Relaxed point defects in Ba2Ti3O8 (C2/m)

Each is one defect in a periodic cell, named by the atoms that it adds and removes. Nearby atoms may have rearranged, and its site needn't be the most stable one. Unless it was free, the lattice is the bulk crystal's, which may come from another functional.

One O vacancy (Ba10O39Ti15, charge +2), loosely relaxed in HSE06:
64
Lattice="-7.98 -3.0911 4.8628 2.7188 -3.0911 9.7548 -6.2262 9.2733 -0.0097" pbc="T T T"
O -1.357 1.361 0.421
O -5.86 3.075 1.915
Ti -0.99 1.624 2.141
O -2.183 3.197 2.353
O -5.758 6.258 2.407
Ti -6.948 7.589 2.431
Ti -7.174 4.64 2.511
O -8.255 6.243 2.602
O -2.118 0.468 3.076
Ba -4.184 3.045 3.967
Ba -10.456 6.053 3.96
O -6.665 -1.786 4.239
O -6.69 1.751 4.218
O -0.45 -1.072 4.268
O -6.6 4.405 4.283
Ti -7.941 3.099 4.944
Ti -2.014 -0.159 4.971
O -3.217 -1.37 5.394
O -9.151 1.723 5.441
O -3.072 4.827 5.439
O -3.032 1.339 5.487
O -9.258 4.394 5.479
Ba -11.707 3.003 5.718
Ba -5.533 6.258 5.653
Ba -5.664 -0.023 5.798
O -7.581 -2.935 6.766
O -1.381 -0.114 6.766
O -7.486 3.121 6.795
Ti -2.652 4.593 7.222
O -7.586 6.185 7.219
Ti -8.904 1.455 7.336
Ti -2.636 1.707 7.332
Ti -8.771 4.748 7.292
O -3.827 -3.123 7.412
O -3.866 3.084 7.403
Ti -2.646 -1.627 7.452
O -7.682 -0.148 7.461
O -3.965 -0.113 7.842
O -10.109 2.992 7.808
O -3.9 6.101 7.788
Ba -5.87 -3.086 8.846
Ba 0.235 0.088 8.853
Ba -5.936 3.155 8.908
O -2.254 1.313 9.146
O -2.21 -1.365 9.194
O -8.389 1.754 9.19
O -8.43 4.416 9.155
Ti -9.683 3.078 9.721
Ti -3.606 0.042 9.757
O -4.873 -1.318 10.335
O -4.844 1.345 10.337
O -11.017 4.404 10.311
O -4.764 4.875 10.404
Ba -7.251 -0.03 10.538
Ba -1.028 -3.117 10.607
O -9.317 3.016 11.644
O -3.148 -3.101 12.04
O -9.354 -0.029 12.051
Ti -4.413 -4.546 12.156
Ti -4.325 -1.668 12.167
O -5.618 -3.114 12.261
O -5.725 0.186 12.699
O -10.164 1.723 14.053
Ti -11.383 3.004 14.554

One O vacancy (Ba10O39Ti15, charge +1, atomic moments summing to 0.9 μB), relaxed in HSE06:
64
Lattice="-7.98 -3.0911 4.8628 2.7188 -3.0911 9.7548 -6.2262 9.2733 -0.0097" pbc="T T T"
O -1.37 1.4 0.418
O -5.762 2.877 1.87
Ti -0.981 1.661 2.131
O -2.172 3.183 2.418
Ti -7.121 4.878 2.501
O -5.795 6.165 2.463
Ti -7.03 7.806 2.461
O -8.357 6.177 2.594
O -2.058 0.412 3.049
Ba -4.217 3.062 3.99
Ba -10.502 6.06 3.996
O -6.695 -1.779 4.23
O -6.633 1.739 4.27
O -6.678 4.407 4.296
O -0.369 -0.989 4.36
Ti -7.97 3.056 4.859
Ti -1.984 -0.15 4.978
O -3.187 -1.374 5.386
O -3.078 4.838 5.428
O -3.014 1.353 5.455
O -9.176 1.694 5.466
O -9.285 4.355 5.451
Ba -5.52 6.265 5.625
Ba -5.653 -0.052 5.799
Ba -11.752 3.018 5.761
O -7.543 -2.858 6.728
O -1.403 -0.071 6.784
O -7.524 3.099 6.812
Ti -2.675 4.624 7.213
O -7.583 6.158 7.167
Ti -2.6 1.718 7.318
Ti -8.735 4.707 7.255
O -3.824 -3.145 7.377
Ti -2.671 -1.647 7.427
Ti -8.886 1.48 7.351
O -3.865 3.072 7.376
O -7.662 -0.118 7.458
O -3.989 -0.196 7.849
O -10.117 2.983 7.822
O -3.923 6.053 7.774
Ba -5.847 -3.083 8.824
Ba 0.232 0.101 8.826
Ba -5.916 3.144 8.911
O -2.265 1.309 9.134
O -8.414 4.428 9.147
O -2.18 -1.382 9.16
O -8.364 1.773 9.204
Ti -9.666 3.099 9.73
Ti -3.581 -0.009 9.77
O -4.898 -1.311 10.317
O -10.991 4.419 10.3
O -4.774 1.343 10.379
O -4.827 4.933 10.376
Ba -1.059 -3.085 10.639
Ba -7.22 0.001 10.57
O -9.306 2.977 11.643
O -3.154 -3.114 12.073
O -9.337 -0.037 12.056
Ti -4.409 -4.473 12.153
O -5.643 -3.116 12.24
Ti -4.357 -1.566 12.189
O -5.7 -0.089 12.709
O -10.189 1.716 14.064
Ti -11.406 3.006 14.546
